Relaxed structures from a DFT study of a Ga dangling bond (backed by three N) near the interface of Al2O3 on Al0.25Ga0.75N(0001)

They can include metastable forms and reference structures, such as a clean host or a free molecule. Learned potentials proposed many of the starting structures, and made any amorphous part.

A periodic cell (Al142Ga112H7N150O158, net moment 1 μB), relaxed in HSE06:
569
Lattice="11.037 11.47 0 -11.92 11.47 0 -0.3357 -0.4538 23.5157" pbc="T T T"
N -8.432 12.357 0.018
N 3.044 12.357 0.017
N -6.348 14.65 0.048
N 5.131 14.651 0.047
N 2.526 4 0.122
N -0.532 4.796 0.12
N -3.64 5.497 0.075
N 0.797 10.093 0.066
N 2.084 15.469 0.12
N -0.973 16.264 0.116
N -4.081 16.965 0.074
N 0.357 21.563 0.067
N 0.353 1.684 0.207
N 4.706 6.292 0.21
N -4.563 8.596 0.19
N 6.916 8.595 0.19
N -0.09 13.153 0.207
N -3.201 13.869 0.159
N 8.279 13.87 0.16
N 4.264 17.762 0.208
N 1.73 7.083 0.286
N -1.443 7.846 0.331
N -7.536 9.331 0.256
N 3.942 9.331 0.255
N -2.37 10.924 0.33
N 9.111 10.923 0.331
N -5.39 11.635 0.325
N 6.089 11.635 0.323
N 1.289 18.553 0.285
N -1.883 19.314 0.328
Al -6.751 12.93 0.732
Al 4.726 12.929 0.729
Ga 1.736 13.65 0.727
Ga -9.74 13.65 0.727
Ga -4.576 15.19 0.692
Ga 6.903 15.19 0.691
Ga -1.006 3.008 0.757
Ga 1.218 5.256 0.808
Ga -1.911 6.002 0.812
Ga -4.945 6.766 0.783
Ga -8.916 10.626 0.762
Ga 2.561 10.625 0.761
Ga -0.528 11.34 0.811
Ga -1.448 14.477 0.755
Ga -7.604 15.936 0.771
Ga 3.873 15.936 0.769
Ga 0.776 16.725 0.805
Ga -2.352 17.47 0.809
Ga -5.385 18.235 0.783
Ga -0.968 22.811 0.811
Al 3.482 7.576 0.85
Ga 0.35 8.355 0.856
Ga -2.817 9.095 0.902
Ga 8.662 9.094 0.9
Al -5.819 9.838 0.866
Al 5.66 9.837 0.864
Al -3.642 12.19 0.887
Al 7.837 12.189 0.885
Al 3.041 19.046 0.851
Ga -0.09 19.824 0.855
N -0.969 2.972 2.71
N 4.309 4.492 2.731
N -4.962 6.801 2.739
N 6.516 6.8 2.739
N 3.392 7.563 2.738
N -8.933 10.671 2.725
N 2.544 10.67 2.723
N -6.755 12.865 2.678
N 4.723 12.865 2.675
N -9.772 13.641 2.704
N 1.705 13.641 2.703
N -1.411 14.441 2.709
N -4.529 15.197 2.692
N 6.95 15.198 2.691
N 3.867 15.962 2.729
N 2.951 19.033 2.738
N 1.234 5.304 2.761
N -1.873 6.016 2.767
N 0.386 8.309 2.797
N -2.761 9.093 2.819
N 8.719 9.092 2.817
N -5.825 9.893 2.752
N 5.653 9.892 2.75
N -0.537 11.372 2.754
N 10.943 11.372 2.754
N -3.685 12.154 2.765
N 7.794 12.154 2.763
N 0.792 16.774 2.76
N -2.314 17.485 2.765
N -0.054 19.779 2.797
Ga 2.543 3.977 3.347
Ga 3.861 9.368 3.349
Al -5.423 11.655 3.342
Al 6.055 11.655 3.339
Al -8.482 12.403 3.34
Al 2.995 12.402 3.338
Ga -6.288 14.665 3.323
Ga 5.19 14.665 3.32
Ga 2.102 15.447 3.346
Ga 0.36 1.699 3.356
Ga -0.535 4.749 3.382
Ga -3.653 5.505 3.359
Ga 4.747 6.285 3.353
Al 1.676 7.046 3.377
Ga -1.417 7.808 3.385
Ga -4.532 8.581 3.409
Ga 6.947 8.58 3.406
Ga -7.616 9.369 3.351
Ga 0.802 10.118 3.4
Ga -2.322 10.891 3.397
Ga 9.158 10.891 3.394
Ga -0.083 13.169 3.356
Ga -3.191 13.947 3.356
Ga 8.287 13.947 3.355
Ga -0.976 16.218 3.381
Ga -4.094 16.974 3.358
Ga 4.305 17.755 3.354
Al 1.235 18.516 3.376
Ga -1.857 19.277 3.383
Ga 0.362 21.588 3.4
N -5.401 11.65 5.245
N 6.077 11.65 5.241
N 0.31 1.723 5.315
N -2.699 2.477 5.315
N 2.54 3.978 5.3
N -0.555 4.708 5.343
N -3.671 5.545 5.313
N -6.687 6.316 5.312
N 4.791 6.316 5.312
N 1.661 7.037 5.276
N -1.447 7.84 5.337
N -7.641 9.389 5.303
N 3.836 9.389 5.3
N -10.656 10.129 5.346
N 0.821 10.129 5.347
N 9.17 10.84 5.347
N -8.517 12.369 5.259
N 2.96 12.369 5.256
N -0.133 13.193 5.316
N -3.14 13.947 5.317
N -6.279 14.685 5.283
N 5.2 14.685 5.28
N 2.099 15.447 5.298
N -0.995 16.178 5.342
N -4.112 17.015 5.313
N 1.221 18.507 5.275
N -1.888 19.309 5.334
N -4.493 8.565 5.361
N 6.985 8.564 5.357
N -2.31 10.841 5.35
Ga 2.094 2.194 5.946
Al -0.977 2.959 5.946
Ga -4.067 3.734 5.916
Ga 4.317 4.508 5.891
Ga -1.877 6.028 5.922
Al -4.951 6.807 5.911
Al 6.527 6.807 5.909
Ga -8.052 7.584 5.916
Ga 3.426 7.583 5.915
Ga 0.344 8.329 5.938
Al -2.747 9.089 5.936
Al 8.732 9.087 5.93
Ga -5.849 9.872 5.919
Ga 5.629 9.87 5.913
Al -8.929 10.634 5.926
Al 2.547 10.634 5.925
Ga -3.637 12.152 5.93
Ga 7.841 12.151 5.924
Ga -6.746 12.9 5.905
Ga 4.731 12.9 5.9
Ga 1.652 13.664 5.945
Al -1.419 14.429 5.948
Ga -4.508 15.205 5.918
Ga 3.876 15.977 5.89
Ga 0.779 16.725 5.949
Ga -2.318 17.497 5.921
Ga -0.096 19.799 5.936
Ga -0.092 -0.079 5.962
Ga 1.22 5.255 5.95
Ga -0.535 11.391 5.967
N 4.269 4.499 7.832
N -4.945 6.809 7.799
N 6.532 6.81 7.797
N -2.726 9.105 7.834
N 8.753 9.101 7.827
N -8.911 10.61 7.828
N 2.565 10.61 7.826
N 3.829 15.968 7.831
N -0.057 -0.048 7.921
N 2.059 2.23 7.924
N -0.98 2.907 7.858
N -4.041 3.702 7.87
N 1.25 5.229 7.927
N -1.861 6.015 7.864
N -8.045 7.626 7.869
N 3.432 7.625 7.869
N 0.348 8.318 7.888
N -5.891 9.882 7.869
N 5.585 9.879 7.861
N -0.503 11.422 7.927
N -3.636 12.18 7.891
N 7.843 12.178 7.884
N -6.757 12.916 7.859
N 4.718 12.918 7.852
N 1.616 13.7 7.923
N -1.421 14.377 7.86
N -4.483 15.173 7.872
N 0.81 16.699 7.926
N -2.301 17.485 7.862
N -0.093 19.788 7.886
Ga -6.721 6.3 8.414
Ga 4.758 6.301 8.413
Ga -4.517 8.62 8.44
Ga 6.961 8.621 8.436
Ga -6.294 14.709 8.439
Ga 5.185 14.707 8.438
Al 0.33 1.692 8.542
Al -2.73 2.451 8.458
Al 2.572 3.973 8.479
Ga -0.572 4.721 8.504
Ga -3.637 5.524 8.466
Ga 1.679 7.056 8.507
Ga -1.421 7.797 8.507
Al -7.62 9.382 8.471
Al 3.856 9.381 8.467
Ga -10.669 10.097 8.535
Ga 0.808 10.097 8.538
Ga -2.288 10.893 8.513
Ga 9.195 10.888 8.499
Ga -5.414 11.667 8.517
Ga 6.059 11.665 8.5
Ga -8.523 12.394 8.512
Ga 2.954 12.394 8.509
Al -0.111 13.163 8.544
Al -3.171 13.923 8.463
Al 2.131 15.443 8.477
Ga -1.012 16.192 8.504
Ga -4.078 16.997 8.465
Ga 1.239 18.527 8.505
Ga -1.862 19.266 8.504
N -2.701 2.473 10.341
N -6.708 6.279 10.334
N 4.77 6.282 10.334
N -3.141 13.96 10.349
N 2.652 3.983 10.39
N -3.665 5.536 10.415
N -4.538 8.697 10.375
N 6.94 8.703 10.371
N -7.622 9.416 10.368
N 3.856 9.417 10.365
N 9.217 10.886 10.447
N -6.318 14.746 10.374
N 5.163 14.742 10.375
N 2.213 15.454 10.388
N -4.108 17.016 10.412
N 0.304 1.684 10.494
N -0.602 4.7 10.475
N 1.696 7.031 10.481
N -1.415 7.76 10.454
N -10.626 10.046 10.502
N 0.853 10.046 10.503
N -2.262 10.887 10.47
N -5.455 11.681 10.49
N 6.021 11.679 10.463
N -8.552 12.365 10.482
N 2.928 12.364 10.479
N -0.134 13.156 10.495
N -1.039 16.175 10.474
N 1.255 18.503 10.479
N -1.856 19.233 10.451
Ga -4.073 3.717 10.916
Ga 1.234 5.202 10.89
Ga -4.519 15.198 10.911
Ga 0.797 16.675 10.889
Al -1.02 2.934 11.041
Al 4.382 4.566 10.985
Ga -4.973 6.865 10.957
Ga 6.505 6.872 10.957
Ga -7.98 7.598 10.971
Ga 3.497 7.601 10.97
Ga -2.731 9.106 11.005
Ga 8.749 9.109 10.999
Al -5.88 9.906 10.991
Al 5.596 9.911 10.986
Ga -6.797 12.99 11.033
Ga 4.683 12.986 11.027
Al -1.457 14.409 11.042
Al 3.943 16.033 10.985
Ga 2.085 2.234 11.066
Ga 0.342 8.258 11.144
Al -8.923 10.604 11.11
Al 2.556 10.604 11.109
Ga -3.628 12.175 11.133
Ga 7.843 12.161 11.054
Ga 1.646 13.705 11.064
Ga -0.099 19.728 11.143
Ga -1.938 6.011 11.171
Ga -11.977 11.289 11.182
Ga -0.496 11.291 11.188
Ga -2.379 17.483 11.168
H 7.882 12.192 12.594
O 1.154 4.989 12.72
O -4.87 7.337 12.723
O 6.611 7.35 12.722
O -6.14 9.889 12.73
O 5.338 9.909 12.727
O 6.894 14.835 12.75
O -4.59 14.855 12.742
O 0.724 16.469 12.719
O -7.597 7.471 12.774
O 3.885 7.485 12.771
O -2.402 8.95 12.825
O -7.185 13.502 12.845
O 4.299 13.489 12.847
O -7.188 16.235 12.752
O 4.295 16.226 12.751
O -2.842 20.428 12.821
O -1.073 2.977 12.868
O -8.883 10.785 12.909
O 2.596 10.787 12.907
O -1.504 14.466 12.865
O 1.877 2.429 12.989
O -2.469 6.105 13.008
O 0.24 7.871 13.048
O -0.235 10.719 12.989
O 1.441 13.905 12.986
O -2.911 17.578 13.005
O -0.201 19.348 13.048
O -0.677 22.199 12.989
Al -3.313 7.638 13.556
Al -6.23 14.858 13.626
Al 5.251 14.85 13.627
Al -3.75 19.114 13.557
Al -2.722 2.846 13.748
Al 0.511 3.561 13.668
Al -6.148 8.278 13.693
Al 5.334 8.294 13.692
Al -3.164 14.326 13.725
Al 0.077 15.041 13.663
Al 3.997 6.045 13.795
Al 0.838 6.368 13.787
Al -7.311 10.711 13.826
Al 4.171 10.733 13.832
Al 3.553 17.501 13.8
Al 0.397 17.845 13.786
Al -0.893 9.186 13.944
Al -1.337 20.667 13.942
Al -8.594 13.631 13.984
Al 2.885 13.63 13.984
Al 1.147 11.146 14.189
Al -10.337 11.157 14.193
O -3.248 12.697 14.48
O -0.363 5.351 14.599
O 2.414 6.169 14.647
O 8.252 12.747 14.624
O -0.803 16.825 14.595
O 1.971 17.639 14.653
Al -2.143 5.7 14.797
O -4.504 8.552 14.751
O 6.976 8.557 14.752
O -6.384 11.86 14.798
O 5.108 11.868 14.817
O -7.759 14.992 14.849
O 3.712 14.995 14.848
Al -2.586 17.165 14.795
O -6.366 6.769 14.912
O 5.112 6.779 14.91
O -7.229 9.291 14.866
O 4.254 9.305 14.865
O -1.88 7.595 14.99
O -8.827 12.164 14.998
O 2.664 12.155 14.994
O 0.001 12.266 15.046
O -2.891 15.408 15.046
O -2.324 19.065 14.988
O 0.439 0.799 15.067
O -2.452 3.95 15.051
O 0.756 9.643 15.124
O -1.986 10.19 15.106
O 9.485 10.191 15.115
O -5.211 14.367 15.07
O 6.254 14.378 15.084
O 0.31 21.12 15.125
Al -1.758 11.92 15.194
Al 9.727 11.914 15.264
O 0.845 3.349 15.402
Al -4.87 12.536 15.391
Al 6.608 12.551 15.435
O 0.407 14.822 15.395
O -3.951 5.848 15.538
O -4.395 17.31 15.529
Al -3.454 9.535 15.826
Al 8.017 9.535 15.839
Al -4.962 7.236 16.007
Al 6.518 7.233 16.004
Al -3.974 4.134 16.184
Al -4.415 15.596 16.178
Al -0.114 4.738 16.331
Al -7.403 12.219 16.345
Al -0.557 16.205 16.325
Al 2.363 6.344 16.419
O -4.192 11.012 16.371
O 7.28 11.004 16.405
Al 4.076 12.219 16.355
Al 1.915 17.813 16.424
Al 0.095 13.394 16.536
Al 0.552 1.927 16.558
Al -7.449 9.021 16.556
Al 4.035 9.024 16.553
Al -7.565 15.322 16.591
Al 3.914 15.324 16.59
O -8.965 8.095 16.732
O 2.52 8.095 16.729
O -1.653 12.795 16.7
O -1.166 1.283 16.784
O -1.726 5.686 16.821
Al 0.993 9.103 16.773
O -2.171 17.152 16.812
Al 0.548 20.577 16.773
O 0.748 6.137 16.868
Al -1.831 7.467 16.909
O 0.301 17.603 16.874
Al -2.272 18.932 16.907
O -3.486 8.176 16.977
O -5.76 12.791 17.005
O 5.716 12.797 17.034
O -3.929 19.635 16.977
O -8.096 13.727 17.14
O 3.381 13.73 17.142
O -6.167 7.94 17.222
O 5.314 7.941 17.221
O -5.986 15.875 17.229
O 5.491 15.88 17.235
O 3.272 5.108 17.289
O -0.669 8.769 17.301
O -7.527 10.655 17.291
O 3.954 10.654 17.297
O 2.83 16.579 17.292
O -1.114 20.241 17.301
O -0.648 14.876 17.547
O -0.203 3.41 17.556
O -2.986 3.701 17.67
O -3.431 15.17 17.667
Al -4.75 11.744 17.9
Al 6.727 11.747 17.928
Al -2.312 13.849 17.934
Al -1.866 2.383 17.955
O -10.411 12.797 18.003
O 1.045 12.782 17.975
O -9.917 9.802 18.363
O 1.564 9.799 18.362
Al -2.397 5.242 18.561
O -3.427 12.557 18.626
O 8.047 12.569 18.649
Al -2.84 16.707 18.558
Al -8.656 13.702 18.815
Al 2.842 13.709 18.825
O -1.755 7.11 18.862
Al -6.417 7.582 18.945
Al 5.064 7.582 18.944
O -2.195 18.57 18.857
Al -1.202 9.205 18.974
Al -6.032 16.013 19.05
Al -1.64 20.681 18.974
O -5.576 10.704 19.07
O 5.899 10.702 19.087
Al -10.4 11.383 19.103
Al 1.072 11.385 19.088
Al 5.448 16.016 19.055
O 2.104 3.59 19.219
Al 2.925 5.219 19.246
O -2.798 10.011 19.223
O 8.682 10.013 19.221
Al -7.397 10.568 19.207
Al 4.077 10.566 19.21
O -0.64 10.92 19.177
O 1.664 15.052 19.216
Al 2.481 16.687 19.245
O -1.077 22.393 19.186
Al 0.275 3.362 19.339
O 4.647 5.918 19.301
O -7.743 8.73 19.26
O 3.737 8.728 19.264
Al -0.168 14.822 19.328
O 4.204 17.388 19.305
O 1.68 6.561 19.361
O 1.24 18.03 19.36
O -0.927 2.062 19.485
O -0.837 4.841 19.501
Al 1.938 8.365 19.528
O -8.524 11.992 19.471
O 2.946 11.995 19.463
O -1.371 13.523 19.464
O -7.136 14.664 19.534
O 4.348 14.663 19.537
O -1.278 16.303 19.498
Al 1.496 19.834 19.527
O -3.952 5.118 19.579
Al -2.082 11.856 19.564
Al 9.401 11.861 19.569
O -4.395 16.584 19.577
Al -0.188 6.572 19.697
Al -4.377 9.607 19.728
Al 7.104 9.603 19.73
Al -0.63 18.037 19.691
O -4.996 8.018 19.814
O 6.484 8.014 19.814
O 0.111 8.426 19.959
O -0.33 19.893 19.955
O -10.339 11.121 21.02
O 1.134 11.123 21.015
O 0.541 3.528 21.222
O 3.041 5.037 21.177
O -7.5 10.526 21.188
O 3.972 10.529 21.187
O -5.215 13.472 21.229
O 6.266 13.472 21.232
O 0.097 14.986 21.215
O 2.597 16.503 21.175
O -9.438 8.587 21.346
O 2.04 8.587 21.347
O -2.642 11.997 21.289
O 8.841 11.995 21.294
O -8.521 13.67 21.429
O 2.959 13.668 21.426
Al -6.703 14.326 21.421
Al 4.778 14.325 21.428
O -6.136 16.149 21.429
O 5.344 16.149 21.429
O -2.552 3.766 21.483
Al -3.897 5.044 21.519
O -0.676 6.285 21.46
O -4.256 9.676 21.499
O 7.229 9.672 21.5
Al -8.741 11.842 21.549
Al 2.73 11.841 21.548
O -2.994 15.233 21.48
Al -4.339 16.512 21.516
O -1.116 17.752 21.455
O -3.472 6.843 21.611
O -6.667 7.556 21.602
O 4.813 7.556 21.604
O -1.465 9.195 21.629
Al 0.466 9.519 21.629
O -3.911 18.31 21.61
O -1.903 20.664 21.628
Al 0.027 20.987 21.632
Al -0.894 4.463 21.717
Al 1.79 15.02 21.749
Al -1.335 15.929 21.71
Al 2.234 3.554 21.752
Al -4.865 7.992 21.759
Al 6.615 7.989 21.759
Al -3.599 13.507 21.779
Al 7.883 13.507 21.779
Al 4.461 5.811 21.858
Al -7.817 8.921 21.905
Al 3.661 8.921 21.903
Al 4.017 17.28 21.856
Al -1.861 7.458 22.019
Al -2.742 10.393 22.026
Al 8.74 10.391 22.027
Al -2.3 18.925 22.017
H 0.011 1.209 22.704
H -0.431 12.678 22.703
H 1.364 6.654 22.783
H -5.696 11.161 22.817
H 5.783 11.161 22.815
H 0.923 18.123 22.782
